Relaxed structures from a DFT study of these cases:
- Br in place of one Si atom in the top plane of the Si-terminated Mo3Si(110) surface
- Br in place of one Si atom 3.2 Å below the Si-terminated Mo3Si(110) surface

They can include metastable forms, forms that only their symmetry keeps from distorting, and reference structures, such as a clean host or a free molecule. Many lattices were held, and may come from another functional. Learned potentials proposed many of the starting structures, and made any amorphous part.

A slab (1 Br, 36 Mo and 15 Si atoms), relaxed in rev-vdW-DF2 with the first 16 atoms held:
52
Lattice="8.4742 0 0 -2.8247 7.9895 0 0 0 23.9" pbc="T T F"
Si 0 0 5.5
Si 4.237 0 5.5
Si -1.412 3.995 5.5
Si 2.825 3.995 5.5
Mo 6.356 1.498 6.365
Mo 0.706 2.497 6.365
Mo 0.706 5.493 6.365
Mo 3.531 6.491 6.365
Mo 2.119 0 7.23
Mo 3.531 1.997 7.23
Mo 4.943 3.995 7.23
Mo -2.119 5.992 7.23
Mo 7.768 0.499 8.095
Mo -0.706 3.495 8.095
Mo 2.119 4.494 8.095
Mo 2.119 7.49 8.095
Si 1.409 2 8.931
Si 5.651 1.996 8.928
Si 0.004 5.989 8.928
Si 4.235 5.993 8.934
Mo 3.508 0.512 9.83
Mo 3.556 3.479 9.838
Mo 6.338 4.508 9.838
Mo -2.105 7.478 9.828
Mo 6.357 0.008 10.683
Mo 7.763 1.998 10.678
Mo 0.706 3.997 10.659
Mo 2.12 5.991 10.661
Mo 2.103 1.506 11.54
Mo 4.971 2.477 11.547
Mo 4.934 5.496 11.549
Mo -0.705 6.487 11.542
Si 8.463 0.01 12.434
Si -1.405 3.998 12.424
Si 2.823 3.995 12.397
Si 1.4 7.979 12.398
Mo 0.618 2.552 13.267
Mo 0.78 5.436 13.261
Mo 3.45 6.554 13.269
Mo 6.38 1.47 13.38
Mo 3.527 2.013 14.015
Mo 2.115 0.004 14.102
Mo 4.914 3.997 14.05
Mo 6.344 5.976 14.115
Mo 2.055 7.549 15.001
Mo 7.847 0.468 15.07
Mo -0.783 3.482 15.077
Mo 2.187 4.439 15.065
Si 1.462 2.035 15.62
Si 0.055 5.93 15.64
Si 4.188 6.007 15.643
Br 6.645 1.838 16.961

A slab (1 Br, 36 Mo and 15 Si atoms), relaxed in rev-vdW-DF2 with the first 16 atoms held:
52
Lattice="8.4742 0 0 -2.8247 7.9895 0 0 0 23.9" pbc="T T F"
Si 0 0 5.5
Si 4.237 0 5.5
Si -1.412 3.995 5.5
Si 2.825 3.995 5.5
Mo 6.356 1.498 6.365
Mo 0.706 2.497 6.365
Mo 0.706 5.493 6.365
Mo 3.531 6.491 6.365
Mo 2.119 0 7.23
Mo 3.531 1.997 7.23
Mo 4.943 3.995 7.23
Mo -2.119 5.992 7.23
Mo 7.768 0.499 8.095
Mo -0.706 3.495 8.095
Mo 2.119 4.494 8.095
Mo 2.119 7.49 8.095
Si 1.407 2.001 8.933
Si 5.653 1.995 8.932
Si 0.003 5.99 8.926
Si 4.232 5.996 8.933
Mo 3.51 0.51 9.829
Mo 3.554 3.479 9.836
Mo 6.339 4.51 9.829
Mo -2.103 7.479 9.825
Mo 6.351 0.005 10.692
Mo 7.762 2 10.692
Mo 0.703 3.998 10.661
Mo 2.115 5.994 10.661
Mo 2.112 1.505 11.542
Mo 4.935 5.496 11.542
Mo -0.709 6.493 11.547
Mo 4.966 2.481 11.552
Si 4.228 0.002 12.415
Si 8.451 0.016 12.415
Si 2.826 3.994 12.395
Si 7.056 4.002 12.415
Mo 0.648 2.569 13.265
Mo 0.78 5.44 13.259
Mo 3.443 6.522 13.265
Mo 6.404 1.464 13.371
Mo 2.111 0.018 14.1
Mo 3.494 2.019 14.065
Mo 4.91 4.022 14.066
Mo 6.336 5.993 14.1
Mo 7.943 0.376 15.002
Mo -0.764 3.548 15.028
Mo 2.05 7.527 15.028
Mo 2.161 4.464 15.076
Si 0.047 5.959 15.638
Si 1.357 2.052 15.661
Si 4.167 6.026 15.661
Br 5.574 2.052 16.105

A slab (1 Br, 36 Mo and 15 Si atoms), relaxed in rev-vdW-DF2 with the first 16 atoms held:
52
Lattice="8.4742 0 0 -2.8247 7.9895 0 0 0 23.9" pbc="T T F"
Si 0 0 5.5
Si 4.237 0 5.5
Si -1.412 3.995 5.5
Si 2.825 3.995 5.5
Mo 6.356 1.498 6.365
Mo 0.706 2.497 6.365
Mo 0.706 5.493 6.365
Mo 3.531 6.491 6.365
Mo 2.119 0 7.23
Mo 3.531 1.997 7.23
Mo 4.943 3.995 7.23
Mo -2.119 5.992 7.23
Mo 7.768 0.499 8.095
Mo -0.706 3.495 8.095
Mo 2.119 4.494 8.095
Mo 2.119 7.49 8.095
Si 1.414 2.001 8.929
Si 5.643 2.002 8.93
Si 0.003 5.99 8.925
Si 4.234 5.989 8.929
Mo 3.517 0.519 9.838
Mo 3.554 3.479 9.84
Mo 6.332 4.501 9.838
Mo -2.072 7.457 9.804
Mo 6.303 0.015 10.625
Mo 7.736 2.042 10.625
Mo 0.712 3.997 10.664
Mo 2.119 5.986 10.664
Mo -0.639 6.444 11.532
Mo 2.139 1.536 11.559
Mo 4.955 2.489 11.579
Mo 4.915 5.461 11.559
Si 4.234 0.009 12.43
Br 8.464 0.006 12.404
Si 2.834 3.988 12.43
Si 7.052 3.994 12.43
Mo 6.443 1.436 13.338
Mo 0.639 2.612 13.311
Mo 0.801 5.426 13.305
Mo 3.4 6.516 13.311
Mo 3.525 1.998 14.149
Mo 4.94 4 14.149
Mo -2.086 5.964 14.182
Mo -0.671 7.969 14.182
Mo -0.792 3.564 15.114
Mo 2.19 4.445 15.135
Mo 2.027 7.549 15.115
Mo 7.761 0.506 15.286
Si 1.333 2.037 15.691
Si 5.69 1.97 15.698
Si 0.071 5.943 15.688
Si 4.175 6.056 15.691
